Relaxed structures: amorphous SiO2/HfO2 with an oxide layer of 50% Mg and 50% Pm

Each slab has the added oxide between SiO2 below and HfO2 above. Learned potentials melted, quenched and relaxed it. DFT then relaxed only its middle, for up to 12 steps.

A slab (Hf24Mg4O106Pm4Si24), relaxed in r2SCAN:
162
Lattice="10.5 0 0 0 10.5 0 0 0 29" pbc="T T F"
O 7.487 4.775 5.321
O 4.785 4.361 5.43
O 6.222 2.207 5.593
O 2.153 3.563 5.79
O 9.976 4.324 5.754
O 9.567 6.902 5.786
Si 6.265 3.812 5.879
O 1.538 8.068 6.006
O 0.274 1.742 6.08
Si 8.825 5.439 6.083
O 8.296 1.01 6.246
O 9.984 9.557 6.175
O 6.051 10.086 6.153
Si 0.625 3.317 6.324
Si 3.409 4.463 6.313
O 2.889 5.972 6.334
O 4.306 8.141 6.41
Si 10.488 8.053 6.524
Si 6.728 1.001 6.577
Si 9.77 0.587 6.667
Si 2.859 7.511 6.774
Si 5.507 8.925 7.156
O 6.395 3.799 7.499
O 8.242 5.737 7.57
O 6.797 7.999 7.594
O 3.838 4.085 7.847
O 0.604 3.731 7.878
O 6.477 1.127 8.204
O 0.049 7.833 8.175
O 9.853 0.628 8.274
Si 7.15 6.618 8.387
O 2.609 7.785 8.358
Si 5.287 4.387 8.509
O 4.895 9.647 8.474
O 5.663 5.964 8.575
Si 1.3 8.361 9.06
Si 5.479 0.41 9.215
O 1.349 9.949 9.3
Mg 1.006 3.525 9.633
Si 0.125 0.482 9.691
O 4.271 1.365 9.756
O 7.768 6.887 9.887
O 5.317 3.745 9.996
O 0.59 1.825 10.338
O 6.32 10.395 10.519
O 1.239 7.749 10.557
O 1.675 4.992 10.662
Si 4.511 2.598 10.796
O 9.731 10.117 10.89
O 3.206 3.104 11.579
Si 2.658 4.647 11.827
O 5.483 1.938 11.934
O 4.072 5.505 11.925
Pm 8.395 6.968 11.929
Si 5.773 0.345 11.952
Si 1.444 8.04 12.082
O 4.487 9.923 12.347
Si 10.041 10.122 12.485
O 6.778 5.436 12.62
O 1.074 9.502 12.675
O 0.417 7.029 12.807
O 2.864 7.817 12.815
Si 5.238 5.834 12.995
O 6.899 0.123 13.083
O 5.4 7.505 13.082
O 10.082 1.034 13.203
Si 4.22 8.605 13.216
O 1.841 4.816 13.265
O 9.118 9.009 13.349
O 9.53 5.15 13.356
Mg 7.914 4.272 13.74
Si 0.521 5.642 13.733
O 8.139 2.379 14.046
Si 7.042 1.213 14.27
O 4.771 5.178 14.396
O 5.637 1.808 14.671
O 3.981 8.99 14.79
Hf 9.824 1.659 15.046
O 0.668 3.121 15.172
O 0.76 6.242 15.239
O 7.263 7.856 15.383
Pm 1.717 8.57 15.358
O 7.792 0.36 15.465
O 7.135 4.413 15.471
Hf 8.821 8.995 15.525
O 0.072 10.306 15.536
O 3.4 2.837 15.642
Hf 5.344 3.615 15.56
Mg 5.57 8.588 15.833
Si 1.933 3.169 16.151
O 9.544 7.521 16.803
Pm 7.362 6.048 17.04
O 9.137 1.948 17.168
O 5.848 2.193 17.239
O 2.018 4.497 17.178
O 2.128 9.757 17.231
Pm 3.845 0.854 17.32
O 1.688 1.988 17.273
O 5.213 4.688 17.331
O 2.194 7.181 17.257
O 5.255 7.33 17.267
O 5.772 9.939 17.267
O 9.299 4.786 17.373
Hf 0.363 6.022 17.455
O 8.864 9.856 17.468
Hf 7.385 0.822 17.732
Mg 0.217 0.733 17.883
Hf 3.786 6.1 17.892
Hf 5.64 3.417 18.949
Hf 9.104 3.424 18.884
O 7.396 7.607 18.867
Hf 2.099 8.682 18.944
Hf 5.607 8.68 18.944
O 3.798 2.366 18.976
O 0.339 7.423 18.995
Hf 9.152 8.571 18.977
Hf 1.944 3.287 19.055
O 7.419 2.249 19.176
O 0.233 2.265 19.298
O 0.472 4.831 19.308
O 7.269 4.76 19.271
O 3.817 7.501 19.309
O 3.841 10.025 19.321
O 3.737 4.824 19.428
O 0.362 9.952 19.38
O 7.224 10.114 19.417
O 2.073 3.666 21.043
O 5.575 3.663 21.041
O 9.07 3.665 21.04
O 2.077 8.916 21.047
O 5.571 8.914 21.041
O 9.072 8.914 21.044
O 2.073 0.944 21.239
O 5.571 0.942 21.24
O 9.072 0.941 21.238
O 2.073 6.194 21.238
O 5.573 6.191 21.235
O 9.073 6.193 21.238
Hf 0.322 5.081 21.525
Hf 3.823 5.079 21.524
Hf 7.322 5.079 21.524
Hf 0.322 10.331 21.528
Hf 3.821 10.329 21.529
Hf 7.32 10.329 21.526
Hf 2.072 2.417 22.628
Hf 5.572 2.417 22.628
Hf 9.071 2.417 22.625
Hf 2.074 7.665 22.63
Hf 5.573 7.666 22.626
Hf 9.073 7.666 22.629
O 0.319 3.713 22.999
O 3.824 3.712 23
O 7.322 3.713 23.002
O 7.323 6.52 23.05
O 0.322 8.962 23.003
O 3.826 8.961 23.006
O 7.32 8.963 23
O 0.322 1.272 23.052
O 3.82 1.27 23.054
O 7.322 1.271 23.05
O 0.324 6.52 23.052
O 3.824 6.518 23.05

A slab (Hf24Mg4O106Pm4Si24), relaxed in r2SCAN:
162
Lattice="10.5 0 0 0 10.5 0 0 0 29" pbc="T T F"
O 8.751 1.072 5.444
O 0.899 1.515 5.561
O 9.747 3.645 5.652
O 7.981 8.925 5.722
O 6.188 0.344 5.922
O 9.071 6.394 5.928
O 3.649 1.097 5.976
Si 9.928 2.061 6.032
Si 7.746 10.481 6.161
O 7.373 4.471 6.301
Si 8.949 4.845 6.433
Si 2.13 1.106 6.559
Si 8.864 7.868 6.603
O 10.311 8.581 6.682
Si 5.07 1.144 6.774
O 5.533 2.681 6.94
O 1.906 10.106 7.136
Si 6.373 3.944 7.451
O 9.815 1.931 7.661
O 2.064 2.247 7.693
O 8.029 0.079 7.767
O 5.334 5.141 7.792
Si 0.784 9.171 7.819
O 9.45 4.824 7.99
O 8.181 7.773 8.088
O 4.922 0.519 8.274
O 1.421 7.861 8.505
Si 9.256 0.728 8.6
O 7.304 3.575 8.745
O 10.433 10.126 8.831
O 3.167 4.187 8.941
Si 4.35 5.271 9.06
O 3.718 6.763 9.14
Si 2.384 2.801 9.156
Si 8.468 4.594 9.284
Si 7.694 7.46 9.555
O 7.604 5.879 9.689
Si 2.175 7.063 9.673
Si 4.727 1.068 9.819
O 6.215 8.065 9.871
O 3.14 1.525 9.956
O 8.948 1.135 10.132
O 1.277 5.764 10.066
O 1.194 3.136 10.157
O 5.125 4.943 10.402
O 9.473 4.315 10.493
O 5.523 2.262 10.627
O 8.783 8.055 10.55
Si 0.553 4.502 10.809
O 5.11 10.322 10.786
O 2.268 8.033 10.936
Si 5.715 8.829 11.195
Si 5.615 3.833 11.46
Mg 2.002 0.923 11.76
Si 9.334 0.963 11.794
O 7.108 4.037 11.887
O 4.616 8.074 12.076
Si 8.599 8.579 12.089
O 7.025 9.234 12.062
Mg 6.384 1.004 12.17
O 0.247 1.632 12.2
O 9.577 9.856 12.153
O 0.624 4.641 12.397
Si 2.993 8.325 12.365
O 8.1 1.501 12.583
O 4.584 3.847 12.676
O 2.705 9.861 12.669
O 8.758 7.343 13.069
O 2.663 1.951 13.183
Pm 8.338 5.102 13.444
O 2.482 7.291 13.475
Mg 1.362 5.789 13.749
O 5.554 0.801 13.839
Hf 1.032 2.789 14.018
O 6.067 5.827 14.164
O 9.638 3.4 14.446
O 2.371 4.309 14.519
Hf 4.409 4.578 14.53
Pm 3.247 0.466 14.747
O 6.781 9.235 14.949
O 4.049 8.771 15
Si 6.441 0.325 15.091
Hf 5.586 7.506 15.197
O 0.68 6.653 15.351
O 1.325 1.607 15.558
O 5.525 3.3 15.6
O 3.97 6.229 15.729
O 7.779 0.913 15.768
O 8.78 5.43 15.802
Hf 2.434 7.819 15.753
O 1.602 9.591 15.926
O 5.273 0.689 16.299
Pm 8.507 3.05 16.432
Si 9.917 6.402 16.393
Mg 7.937 9.126 16.589
Si 5.162 2.267 16.802
O 6.349 7.702 16.938
O 9.312 7.834 16.877
O 3.629 2.49 17.214
Hf 0.996 0.405 17.405
O 10.147 2.024 17.609
O 2.903 7.856 17.698
O 0.137 6.011 17.817
O 6.357 2.411 17.917
O 2.762 0.177 18.341
O 6.316 5.635 18.428
O 0.12 9.504 18.414
O 7.54 9.463 18.456
O 8.498 3.934 18.77
Pm 2.905 5.651 18.754
Hf 6.404 7.629 18.911
Hf 10.08 7.682 18.926
O 1.553 3.853 19.039
Hf 6.582 0.491 19.21
Hf 3.062 2.314 19.164
O 5.127 9.365 19.205
Hf 10.202 3.034 19.322
O 4.4 3.941 19.356
Hf 6.46 4.074 19.4
Hf 3.228 8.93 19.366
O 1.171 1.528 19.723
O 4.528 7.044 19.736
O 8.269 7.131 19.695
O 4.79 1.417 19.778
O 8.185 1.53 19.772
O 1.418 7.259 19.763
O 3.006 0.078 21.324
O 6.51 0.077 21.325
O 10.004 0.083 21.327
O 3.004 5.326 21.329
O 6.505 5.328 21.327
O 10.012 5.334 21.332
O 3.007 2.604 21.521
O 6.509 2.604 21.521
O 10.007 2.611 21.518
O 3.007 7.853 21.523
O 6.509 7.854 21.521
O 10.009 7.859 21.52
Hf 1.255 1.493 21.807
Hf 4.757 1.491 21.808
Hf 8.259 1.491 21.81
Hf 1.257 6.741 21.815
Hf 4.757 6.74 21.812
Hf 8.259 6.742 21.811
Hf 3.006 4.076 22.912
Hf 6.508 4.075 22.91
Hf 10.008 4.077 22.913
Hf 3.008 9.327 22.909
Hf 6.509 9.327 22.91
Hf 10.008 9.329 22.911
O 1.256 0.121 23.279
O 4.757 0.119 23.281
O 8.256 0.12 23.285
O 1.255 2.927 23.336
O 4.758 2.927 23.335
O 8.259 2.928 23.338
O 1.258 5.37 23.291
O 4.756 5.368 23.285
O 8.255 5.369 23.282
O 1.258 8.181 23.339
O 4.758 8.178 23.335
O 8.259 8.178 23.338

A slab (Hf24Mg4O106Pm4Si24), relaxed in r2SCAN:
162
Lattice="10.5 0 0 0 10.5 0 0 0 30" pbc="T T F"
O 8.5 3.417 5.492
O 6.526 1.433 6.01
Si 7.221 2.867 6.411
O 3.839 0.305 6.58
O 5.876 3.805 6.624
Si 9.366 3.855 6.881
Si 5.399 0.698 6.976
O 9.153 5.465 7.033
O 0.466 3.497 7.101
O 6.089 9.77 7.244
O 1.533 9.385 7.431
Si 2.679 0.043 7.727
O 3.312 3.668 7.724
O 8.234 2.994 7.763
O 7.688 7.738 7.822
Si 4.943 3.433 7.935
O 1.906 1.447 7.959
Si 1.785 3.06 8.026
O 5.182 1.82 8.166
Si 8.811 6.591 8.154
O 10.291 7.312 8.347
Si 6.584 8.789 8.411
Si 1.046 8.331 8.61
O 5.242 8.067 9.034
O 5.672 4.279 9.114
O 2.461 7.602 9.053
O 3.459 9.999 9.073
O 8.081 5.749 9.352
O 1.367 3.552 9.523
O 7.314 9.8 9.46
Si 3.756 8.474 9.605
O 0.505 9.265 9.824
Si 6.721 5.131 10.069
O 0.23 1.352 10.177
Si 0.656 2.775 10.762
O 5.872 6.229 10.938
Si 0.136 10.398 10.879
Si 7.704 9.561 11.056
O 7.334 4.075 11.155
O 3.864 8.141 11.155
O 9.921 3.58 11.358
O 8.065 7.977 11.393
O 9.125 10.301 11.394
Si 4.615 6.857 11.816
O 6.501 10.023 11.92
O 3.83 1.182 12.049
O 1.689 2.501 12.028
O 1.291 10.385 12.044
Si 8.642 4.201 12.101
O 3.626 5.637 12.083
O 9.016 5.741 12.368
Si 2.329 0.997 12.59
Si 8.578 7.249 12.736
Mg 5.593 0.815 12.828
Pm 3.728 3.6 12.753
O 5.061 7.594 13.211
O 5.762 2.885 13.264
O 9.797 8.117 13.373
O 8.349 3.408 13.53
O 7.481 7.037 13.926
O 2.468 1.067 14.189
Si 7.043 2.61 14.217
O 6.906 1.002 14.394
Si 5.961 7.071 14.43
O 0.506 5.491 14.473
O 5.399 5.514 14.655
Si 10.141 8.762 14.816
O 10.24 10.372 14.803
O 3.341 3.868 15.05
O 1.115 8.087 15.3
Si 1.338 6.448 15.413
O 3.011 6.483 15.388
Si 4.057 5.219 15.552
O 7.108 3.066 15.787
O 5.763 7.875 15.834
O 0.129 2.34 15.866
O 9.036 8.346 15.886
Pm 9.667 4.413 15.995
Si 10.174 0.795 16.166
Pm 2.588 1.919 16.201
Mg 6.712 0.988 16.39
Pm 3.541 8.635 16.636
O 7.916 5.72 16.66
O 4.541 0.32 16.773
O 8.684 0.636 16.836
Mg 6.485 4.493 16.863
O 0.94 5.88 16.887
O 1.042 0.288 16.984
O 4.646 5.096 17.021
Hf 7.785 7.654 17.215
O 3.183 7.084 18.423
O 7.021 9.268 18.405
O 6.464 1.407 18.498
O 9.243 7.171 18.519
O 2.896 1.723 18.587
O 2.953 9.644 18.644
O 9.98 4.465 18.651
O 6.38 6.827 18.673
O 10.027 1.696 18.782
O 6.419 4.278 18.788
O 2.842 4.478 18.809
Hf 4.608 0.551 18.901
Hf 1.178 5.612 18.9
O 10.004 9.677 18.923
Hf 8.343 0.426 18.979
Hf 1.143 0.441 19.125
Hf 4.692 5.675 19.086
Mg 8.127 5.611 19.282
O 1.12 7.192 20.123
Hf 2.956 8.296 20.204
Hf 6.497 2.971 20.279
Hf 2.908 3.072 20.285
Hf 9.928 3.106 20.253
Hf 6.495 8.228 20.254
Hf 9.764 8.203 20.261
O 4.682 1.944 20.37
O 8.178 1.859 20.429
O 4.657 7.148 20.533
O 4.79 9.702 20.483
O 1.24 1.925 20.553
O 4.657 4.434 20.716
O 1.141 4.461 20.697
O 8.099 7.114 20.721
O 1.353 9.672 20.729
O 8.134 9.679 20.695
O 8.213 4.324 20.752
O 2.944 3.274 22.374
O 6.441 3.278 22.377
O 9.947 3.282 22.372
O 2.946 8.526 22.365
O 6.445 8.53 22.369
O 9.945 8.531 22.373
O 2.947 0.553 22.567
O 6.447 0.557 22.562
O 9.947 0.558 22.559
O 2.945 5.8 22.561
O 6.447 5.804 22.564
O 9.944 5.809 22.57
Hf 1.192 4.689 22.856
Hf 4.695 4.685 22.855
Hf 8.196 4.692 22.858
Hf 1.196 9.94 22.851
Hf 4.697 9.939 22.852
Hf 8.197 9.941 22.852
Hf 2.947 7.273 23.949
Hf 2.946 2.023 23.958
Hf 6.447 2.023 23.957
Hf 9.947 2.025 23.954
Hf 6.446 7.276 23.953
Hf 9.946 7.279 23.958
O 1.192 3.317 24.33
O 4.691 3.318 24.334
O 8.198 3.317 24.328
O 1.198 8.569 24.324
O 4.695 8.568 24.323
O 8.195 8.57 24.326
O 1.194 0.875 24.38
O 4.699 0.876 24.379
O 8.197 0.875 24.38
O 1.198 6.128 24.381
O 4.696 6.127 24.375
O 8.194 6.128 24.386

A slab (Hf24Mg4O106Pm4Si24), relaxed in r2SCAN:
162
Lattice="10.5 0 0 0 10.5 0 0 0 29" pbc="T T F"
O 8.848 3.365 5.444
O 1.021 2.878 5.465
O 9.662 0.844 5.595
O 3.728 3.622 5.63
O 8.934 8.699 5.592
O 1.872 5.429 5.651
O 8.555 5.945 5.674
O 5.6 1.878 5.933
O 6.349 4.383 5.926
Si 10.038 2.383 5.984
Si 2.183 3.877 6.06
Si 7.954 4.515 6.191
O 3.03 7.819 6.279
Si 8.817 10.15 6.327
Si 5.149 3.364 6.378
Si 9.135 7.288 6.393
O 4.617 9.996 6.447
O 7.244 10.468 6.444
Si 1.817 6.752 6.607
O 0.26 7.228 6.571
Si 5.798 0.552 6.823
Si 4.233 8.568 7.114
O 5.679 7.827 7.309
O 10.024 2.492 7.612
O 2.139 3.711 7.681
O 8.171 4.303 7.806
O 8.223 7.359 7.752
O 9.385 9.998 7.828
O 4.959 3.397 8.006
O 2.187 6.271 8.118
O 5.723 0.973 8.405
Si 6.803 7.678 8.478
Si 9.48 3.697 8.554
O 3.749 8.803 8.628
O 1.15 9.013 8.625
O 0.044 4.913 8.657
Si 1.66 4.864 8.713
Si 10.202 9.527 9.109
Si 5.289 2.32 9.214
O 6.402 6.518 9.516
Si 2.435 8.691 9.522
O 7.074 9.009 9.532
O 9.017 3.391 10.039
O 9.525 8.266 9.975
O 6.56 2.713 10.119
O 9.525 0.103 10.161
O 4.062 2.008 10.246
O 2.125 4.542 10.231
O 2.389 7.339 10.401
Si 8.424 9.369 10.539
O 2.482 9.921 10.552
Si 7.701 3.451 10.987
Si 6.248 6.268 11.129
O 4.61 6.114 11.297
O 7.012 4.867 11.439
Si 3.273 6.886 11.68
Si 1.947 4.302 11.838
Si 3.971 1.916 11.92
Pm 5.66 9.719 11.963
O 7.915 9.67 12.004
O 6.68 7.422 12.124
Si 2.452 9.717 12.152
O 3.071 3.227 12.313
O 0.445 3.947 12.252
O 5.43 1.497 12.405
O 8.337 2.876 12.355
O 3.505 8.385 12.396
O 2.347 5.814 12.534
O 3.133 0.603 12.578
O 1.046 9.266 12.696
Si 9.661 3.444 13.21
O 9.072 4.671 14.045
O 10.213 2.226 14.075
O 10.235 7.409 14.133
O 5.839 9.49 14.069
Pm 7.938 8.425 14.203
Si 0.483 8.828 14.195
Mg 2.443 6.556 14.541
O 9.807 9.882 14.477
Pm 6.675 4.431 14.839
O 5.237 2.679 14.932
O 4.273 6.642 14.915
O 1.778 8.804 15.158
Hf 5.733 0.864 15.286
Mg 9.882 5.843 15.402
Hf 9.436 1.103 15.515
O 7.63 6.557 15.466
Mg 4.791 8.345 15.601
O 7.648 10.375 15.642
O 7.904 2.642 15.688
O 4.144 10.29 15.82
O 1.343 5.912 15.979
O 0.726 0.791 16.414
Hf 2.346 10.076 16.809
O 6.502 4.639 17.231
O 9.112 5.085 17.188
O 6.205 8.339 17.181
O 6.141 1.178 17.316
O 3.441 8.188 17.325
O 8.843 8.249 17.364
O 3.636 4.752 17.451
Hf 2.508 6.395 17.532
Hf 7.538 6.539 17.523
O 8.823 1.162 17.555
O 3.069 1.258 17.7
Hf 7.527 2.858 17.721
Mg 2.643 3.121 17.728
Hf 7.549 9.927 17.762
O 0.872 3.375 18.337
O 1.037 9.46 18.339
O 0.847 6.487 18.686
Pm 0.199 1.19 18.818
Hf 5.021 4.704 18.94
Hf 10.112 4.78 18.887
Hf 10.126 8.196 18.946
Hf 4.87 8.282 18.924
Hf 4.736 1.187 18.96
O 6.07 6.503 18.969
O 6.071 2.92 19.116
O 6.124 9.971 19.174
O 8.826 3.17 19.302
O 3.589 6.509 19.397
O 8.796 6.506 19.364
O 3.639 9.938 19.436
O 8.922 9.865 19.384
O 3.629 3.014 19.46
O 10.021 1.239 21.038
O 10.021 4.734 21.042
O 10.022 8.239 21.04
O 4.774 1.242 21.058
O 4.772 4.74 21.057
O 4.774 8.236 21.056
O 2.246 1.238 21.245
O 7.493 1.235 21.241
O 2.247 4.734 21.247
O 7.492 4.737 21.235
O 2.248 8.239 21.246
O 7.493 8.235 21.232
Hf 3.364 2.986 21.543
Hf 8.61 2.986 21.52
Hf 3.365 6.487 21.54
Hf 8.612 6.486 21.52
Hf 3.362 9.989 21.539
Hf 8.61 9.985 21.519
Hf 0.769 1.236 22.628
Hf 6.029 1.234 22.639
Hf 0.773 4.733 22.63
Hf 6.029 4.735 22.636
Hf 0.773 8.237 22.627
Hf 6.03 8.233 22.635
O 4.734 2.99 23.016
O 9.979 2.985 22.995
O 4.733 6.487 23.016
O 9.98 6.487 22.994
O 4.733 9.989 23.011
O 9.977 9.991 22.993
O 1.921 2.983 23.064
O 7.177 2.987 23.053
O 1.919 6.486 23.056
O 7.178 6.486 23.051
O 1.918 9.986 23.06
O 7.177 9.98 23.053

A slab (Hf24Mg4O106Pm4Si24), relaxed in r2SCAN:
162
Lattice="10.5 0 0 0 10.5 0 0 0 29" pbc="T T F"
O 0.058 4.29 5.312
O 0.013 8.662 5.304
O 9.067 2.102 5.421
O 8.322 10.027 5.383
O 1.52 6.485 5.555
O 8.272 7.332 5.578
O 2.578 8.879 5.644
O 6.614 1.457 5.702
O 2.605 4.09 5.677
O 8.034 4.657 5.774
Si 9.26 3.594 5.981
Si 1.286 8.006 6.032
Si 9.034 8.709 5.954
Si 8.101 0.973 6.057
Si 1.323 4.971 6.052
O 4.821 10.1 6.067
O 4.25 2.17 6.161
O 4.728 7.453 6.198
O 4.949 4.838 6.5
Si 3.943 8.838 6.494
Si 5.319 1.043 6.557
Si 3.852 3.66 6.59
Si 8.076 6.075 6.581
Si 5.199 6.271 7.204
O 6.773 6.34 7.465
O 9.481 3.463 7.598
O 1.049 8.034 7.645
O 9.126 8.83 7.578
O 8.233 0.871 7.68
O 1.112 4.947 7.68
O 9.29 6.03 7.663
O 5.707 0.946 8.148
O 3.523 3.583 8.15
O 3.565 8.89 8.073
Si 10.117 4.784 8.302
Si 10.39 8.672 8.581
O 4.507 6.543 8.652
Si 7.152 0.854 8.899
O 1.491 1.993 8.926
O 0.36 10.12 9.075
Si 3.773 7.857 9.274
Si 2.742 2.987 9.404
O 7.48 9.983 9.736
O 9.905 4.904 9.88
O 10.24 7.749 9.918
Si 1.041 0.777 9.977
O 7.166 2.071 9.983
O 2.385 7.745 10.023
Mg 6.95 8.111 9.969
O 3.876 2.184 10.234
O 2.146 4.172 10.329
O 7.488 6.31 10.32
O 4.957 8.372 10.258
O 2.386 0.213 10.727
Si 8.696 5.407 10.873
Si 1.052 7.634 10.94
O 10.463 1.14 11.112
Si 3.615 1.071 11.392
Si 7.237 2.592 11.537
O 8.039 4.021 11.456
O 4.893 0.084 11.622
Si 1.828 4.718 11.828
O 1.413 6.309 11.772
Si 5.105 8.995 11.811
O 0.803 8.774 12.039
Pm 8.969 9.944 11.992
O 6.66 8.559 12.058
O 9.141 6.187 12.223
O 5.846 2.926 12.288
O 8.185 1.601 12.423
Mg 10.073 2.41 12.542
O 0.532 4.053 12.483
O 3.15 4.671 12.744
O 4.006 8.278 12.721
O 3.294 1.802 12.772
Pm 6.9 6.189 13.012
Hf 4.348 3.325 13.573
Hf 2.162 8.242 13.669
Mg 10.043 5.299 13.773
O 9.26 9.892 14.151
O 5.548 4.915 14.324
O 0.108 2.145 14.411
O 8.244 4.514 14.375
O 0.432 7.2 14.369
O 7.615 7.413 14.697
O 2.301 9.826 14.689
Mg 9.383 8.199 15.136
O 2.722 2.912 15.319
O 0.701 4.595 15.306
O 2.932 7.389 15.322
O 5.168 2.621 15.407
Si 1.063 3.022 15.39
Hf 6.87 4.062 15.644
Pm 9.191 0.871 15.814
Hf 1.116 6.507 16.206
Si 3.895 2.345 16.431
Hf 3.302 9.235 16.375
Hf 7.036 7.506 16.562
O 3.674 0.777 16.694
O 7.584 2.377 16.706
O 0.672 2.234 16.798
O 9.727 6.646 16.834
O 5.309 8.485 16.79
O 8.367 9.124 16.798
O 7.104 5.496 16.979
O 1.458 8.467 17.111
O 2.184 5.463 17.47
O 4.014 3.36 17.709
O 9.211 0.712 18.28
O 3.473 9.135 18.431
Hf 0.429 1.97 18.738
O 7.242 7.646 18.66
Hf 7.723 2.211 18.751
O 9.339 3.321 18.814
Hf 3.342 4.979 18.841
O 4.617 6.51 18.805
Pm 8.863 5.771 18.872
Hf 8.459 9.305 18.914
Hf 5.202 8.386 18.974
Hf 1.591 8.574 19.113
O 10.032 8.117 19.229
O 6.492 10.15 19.299
O 1.173 0.127 19.355
O 1.73 3.432 19.494
O 6.662 3.686 19.574
O 1.925 6.703 19.883
O 7.909 1.313 20.653
O 10.481 1.776 20.844
O 10.24 5.075 20.938
O 2.816 9.268 20.89
O 7.957 6.09 21.038
O 8.13 8.92 21.094
O 4.541 5.304 21.155
O 5.445 8.678 21.236
Hf 1.334 0.127 21.436
Hf 1.048 3.473 21.4
Hf 6.032 3.785 21.421
Hf 6.474 0.024 21.503
O 5.338 1.863 21.576
Hf 0.94 6.734 21.658
O 0.482 8.703 21.772
O 2.361 2.023 21.927
Hf 6.612 7.207 22.183
Hf 9.032 1.708 22.346
O 1.976 4.929 22.407
O 7.665 3.204 22.468
Hf 8.821 5.016 22.563
Hf 3.82 8.843 22.639
Hf 9.205 8.987 22.805
O 6.543 5.279 22.87
O 2.524 7.257 22.865
O 7.854 0.165 23.012
O 10.353 0.259 22.956
Hf 3.947 1.614 23.009
O 10.128 3.397 22.989
Hf 3.83 5.517 22.97
O 9.904 6.676 23.049
O 5.138 10.424 23.129
O 2.625 10.406 23.169
O 4.909 7.229 23.402
O 4.278 3.564 23.484
O 7.671 7.965 23.576

A slab (Hf24Mg4O106Pm4Si24), relaxed in r2SCAN:
162
Lattice="10.5 0 0 0 10.5 0 0 0 29" pbc="T T F"
O 4.976 3.59 5.469
O 7.311 4.863 5.52
O 5.118 6.359 5.529
O 6.064 8.851 5.581
O 5.819 0.955 5.67
O 8.28 0.032 5.801
O 0.345 1.408 5.847
O 8.697 2.614 5.775
O 3.318 1.573 5.947
Si 5.746 4.946 5.985
Si 4.845 2.131 6.221
O 3.46 8.271 6.184
Si 6.719 10.214 6.206
Si 8.514 4.124 6.332
O 9.864 5.05 6.278
Si 5.002 7.804 6.259
Si 9.296 1.217 6.351
Si 1.825 1.175 6.525
O 1.703 10.051 6.53
O 1.164 7.209 6.736
Si 2.095 8.552 7.011
Si 0.31 5.913 7.31
O 5.679 4.941 7.618
O 5.481 2.404 7.731
O 1.847 2.175 7.813
O 7.958 3.794 7.829
O 6.62 9.999 7.843
O 5.318 7.782 7.859
O 9.252 0.925 7.98
O 1.253 4.799 8.042
Si 6.4 3.652 8.302
O 9.771 6.56 8.335
O 2.117 8.838 8.609
Si 1.799 3.466 8.791
Si 5.643 9.071 8.792
O 8.858 8.914 9.009
O 4.357 10.012 9.11
Si 9.026 0.043 9.286
O 3.059 3.941 9.648
Si 9.539 7.516 9.607
Si 2.876 9.749 9.698
O 7.747 0.81 9.944
O 0.732 2.822 9.916
O 6.352 3.781 9.86
O 2.349 0.719 10.06
O 10.342 0.224 10.219
O 6.192 8.792 10.328
O 0.446 7.633 10.41
O 8.52 6.705 10.581
Si 0.935 1.362 10.658
O 2.849 6.31 10.805
Si 3.003 4.69 11.127
O 2.677 8.903 11.089
Si 1.83 7.49 11.257
Si 5.986 3.888 11.405
Si 7.756 1.349 11.486
O 4.437 4.157 11.694
O 9.124 2.044 11.886
O 6.567 2.444 11.954
O 6.7 5.235 12.012
Si 7.933 6.37 12.045
Si 6.376 9.088 11.957
O 1.825 4.357 12.118
O 1.254 1.526 12.219
O 7.309 10.438 12.244
O 7.186 7.759 12.56
O 1.422 7.352 12.805
Pm 10.383 3.595 12.902
O 5.066 9.272 12.898
Pm 3.139 0.406 13.11
O 8.859 5.645 13.14
O 4.858 1.693 13.827
Si 1.027 8.094 14.198
Mg 6.743 1.679 14.312
O 4.36 4.75 14.419
O 9.975 8.471 14.366
O 1.968 9.393 14.399
O 8.429 2.695 14.54
Pm 6.814 5.379 14.768
Mg 5.528 8.928 14.875
O 2.715 1.361 15.115
O 0.455 2.995 15.055
Hf 4.11 2.847 15.244
O 6.897 10.387 15.182
O 1.577 7.048 15.386
O 5.007 7.148 15.358
Si 9.606 2.211 15.502
O 9.713 0.58 15.583
O 6.177 3.31 15.578
Hf 3.428 5.976 15.641
Hf 8.557 9.29 15.603
O 7.432 7.602 15.697
O 2.665 4.144 16.231
Pm 1.387 0.114 16.406
O 7.698 5.12 16.973
O 10.039 8.767 17.044
O 9.729 2.623 17.11
O 5.054 9.06 17.103
O 4.676 2.161 17.166
O 5.15 5.445 17.25
Hf 1.094 3.684 17.448
O 0.058 5.482 17.375
Hf 6.208 7.455 17.367
Mg 6.022 0.28 17.452
Hf 1 7.388 17.512
Hf 6.395 3.587 17.609
O 2.749 6.427 17.626
O 7.58 9.458 17.61
O 7.257 1.741 17.877
O 1.866 1.754 17.922
O 2.113 9.006 17.903
Hf 8.913 5.443 18.653
O 7.778 7.16 18.745
Hf 9 8.916 18.837
Mg 3.877 9.054 18.829
Hf 3.594 2.11 18.859
Hf 8.905 2.128 18.902
O 2.505 3.988 18.923
Hf 3.923 5.465 18.888
O 9.808 0.287 19.235
O 4.704 0.384 19.234
O 7.747 3.864 19.159
O 4.921 7.28 19.25
O 5.034 3.711 19.283
O 10.281 3.719 19.298
O 10.354 7.308 19.263
O 3.754 2.043 20.962
O 9.005 2.039 20.961
O 3.757 5.536 20.957
O 9.004 5.541 20.957
O 3.754 9.052 20.954
O 9.003 9.051 20.953
O 1.03 2.041 21.16
O 6.28 2.038 21.151
O 1.027 5.538 21.154
O 6.278 5.534 21.157
O 1.027 9.043 21.15
O 6.276 9.037 21.154
Hf 5.161 0.288 21.443
Hf 10.411 0.291 21.445
Hf 5.161 3.785 21.448
Hf 10.413 3.788 21.448
Hf 5.167 7.286 21.444
Hf 10.414 7.291 21.441
Hf 2.498 2.039 22.548
Hf 7.745 2.035 22.543
Hf 2.499 5.538 22.539
Hf 7.749 5.535 22.542
Hf 2.498 9.043 22.538
Hf 7.75 9.04 22.539
O 3.787 0.291 22.916
O 9.036 0.288 22.918
O 3.789 3.79 22.92
O 9.037 3.79 22.916
O 3.791 7.292 22.909
O 9.041 7.292 22.91
O 1.345 0.288 22.972
O 6.594 0.288 22.968
O 1.349 3.792 22.974
O 6.597 3.784 22.973
O 1.352 7.291 22.962
O 6.602 7.286 22.969
